Relaxed crystal structures

LiAgSb (F-43m), relaxed in r2SCAN:
{"group": "F-43m", "cell": {"a": 6.378}, "sites": [["Li", "4a", 0, 0, 0], ["Ag", "4c", 0.25, 0.25, 0.25], ["Sb", "4b", 0.5, 0.5, 0.5]]}

LiCdSb (F-43m), relaxed in r2SCAN:
{"group": "F-43m", "cell": {"a": 6.634}, "sites": [["Li", "4a", 0, 0, 0], ["Cd", "4c", 0.25, 0.25, 0.25], ["Sb", "4b", 0.5, 0.5, 0.5]]}

LiAgSb (F-43m), relaxed in r2SCAN:
{"group": "F-43m", "cell": {"a": 6.452}, "sites": [["Li", "4a", 0, 0, 0], ["Sb", "4c", 0.25, 0.25, 0.25], ["Ag", "4b", 0.5, 0.5, 0.5]]}

MgAgSb (F-43m), relaxed in r2SCAN:
{"group": "F-43m", "cell": {"a": 6.511}, "sites": [["Mg", "4a", 0, 0, 0], ["Ag", "4c", 0.25, 0.25, 0.25], ["Sb", "4b", 0.5, 0.5, 0.5]]}

LiInSb (F-43m), relaxed in r2SCAN:
{"group": "F-43m", "cell": {"a": 7.011}, "sites": [["Li", "4a", 0, 0, 0], ["Sb", "4c", 0.25, 0.25, 0.25], ["In", "4b", 0.5, 0.5, 0.5]]}

NaCdSb (F-43m), relaxed in r2SCAN:
{"group": "F-43m", "cell": {"a": 6.855}, "sites": [["Na", "4a", 0, 0, 0], ["Cd", "4c", 0.25, 0.25, 0.25], ["Sb", "4b", 0.5, 0.5, 0.5]]}

LiSnSb (F-43m), relaxed in PBEsol:
{"group": "F-43m", "cell": {"a": 6.55}, "sites": [["Sn", "4a", 0, 0, 0], ["Li", "4c", 0.25, 0.25, 0.25], ["Sb", "4b", 0.5, 0.5, 0.5]]}

MgAgSb (F-43m), relaxed in r2SCAN:
{"group": "F-43m", "cell": {"a": 6.66}, "sites": [["Mg", "4a", 0, 0, 0], ["Sb", "4c", 0.25, 0.25, 0.25], ["Ag", "4b", 0.5, 0.5, 0.5]]}

MgNiSb (F-43m), relaxed in PBEsol:
{"group": "F-43m", "cell": {"a": 6.01}, "sites": [["Mg", "4a", 0, 0, 0], ["Ni", "4c", 0.25, 0.25, 0.25], ["Sb", "4b", 0.5, 0.5, 0.5]]}

MgCuSb (F-43m), relaxed in PBEsol:
{"group": "F-43m", "cell": {"a": 6.162}, "sites": [["Mg", "4a", 0, 0, 0], ["Cu", "4c", 0.25, 0.25, 0.25], ["Sb", "4b", 0.5, 0.5, 0.5]]}

Mg2Sb (F-43m), relaxed in r2SCAN:
{"group": "F-43m", "cell": {"a": 6.795}, "sites": [["Mg", "4a", 0, 0, 0], ["Mg", "4c", 0.25, 0.25, 0.25], ["Sb", "4b", 0.5, 0.5, 0.5]]}
